Relaxed crystal structures

Th2AlBi (Fm-3m), relaxed in r2SCAN:
{"group": "Fm-3m", "cell": {"a": 7.725}, "sites": [["Al", "4a", 0, 0, 0], ["Bi", "4b", 0.5, 0.5, 0.5], ["Th", "8c", 0.25, 0.25, 0.25]]}

Lu2ReAl (Fm-3m), relaxed in r2SCAN:
{"group": "Fm-3m", "cell": {"a": 6.838}, "sites": [["Al", "4a", 0, 0, 0], ["Re", "4b", 0.5, 0.5, 0.5], ["Lu", "8c", 0.25, 0.25, 0.25]]}

Ba2IrAl (R3m), relaxed in r2SCAN:
{"group": "R3m", "cell": {"a": 4.368, "c": 27.115}, "sites": [["Ba", "3a", 0, 0, 0.089], ["Ba", "3a", 0, 0, 0.9221], ["Ir", "3a", 0, 0, 0.3386], ["Al", "3a", 0, 0, 0.6722]]}

Ca2IrAl (R3m), relaxed in r2SCAN:
{"group": "R3m", "cell": {"a": 4.21, "c": 22.522}, "sites": [["Ca", "3a", 0, 0, 0.0876], ["Ca", "3a", 0, 0, 0.913], ["Ir", "3a", 0, 0, 0.3333], ["Al", "3a", 0, 0, 0.6671]]}

Ca2RhAl (R3m), relaxed in r2SCAN:
{"group": "R3m", "cell": {"a": 4.191, "c": 22.744}, "sites": [["Ca", "3a", 0, 0, 0.0873], ["Ca", "3a", 0, 0, 0.9101], ["Rh", "3a", 0, 0, 0.3315], ["Al", "3a", 0, 0, 0.6655]]}

CaLaOsAl (R3m), relaxed in r2SCAN:
{"group": "R3m", "cell": {"a": 4.287, "c": 22.521}, "sites": [["Ca", "3a", 0, 0, 0.09], ["La", "3a", 0, 0, 0.9196], ["Os", "3a", 0, 0, 0.3316], ["Al", "3a", 0, 0, 0.6743]]}

NaCaPtAl (R3m), relaxed in r2SCAN:
{"group": "R3m", "cell": {"a": 4.216, "c": 21.71}, "sites": [["Na", "3a", 0, 0, 0.098], ["Ca", "3a", 0, 0, 0.9136], ["Pt", "3a", 0, 0, 0.3294], ["Al", "3a", 0, 0, 0.6765]]}

Sr2IrAl (P-6m2), relaxed in r2SCAN:
{"group": "P-6m2", "cell": {"a": 4.277, "c": 8.65}, "sites": [["Sr", "2g", 0, 0, 0.2479], ["Ir", "1c", "1/3", "2/3", 0], ["Al", "1e", "2/3", "1/3", 0]]}
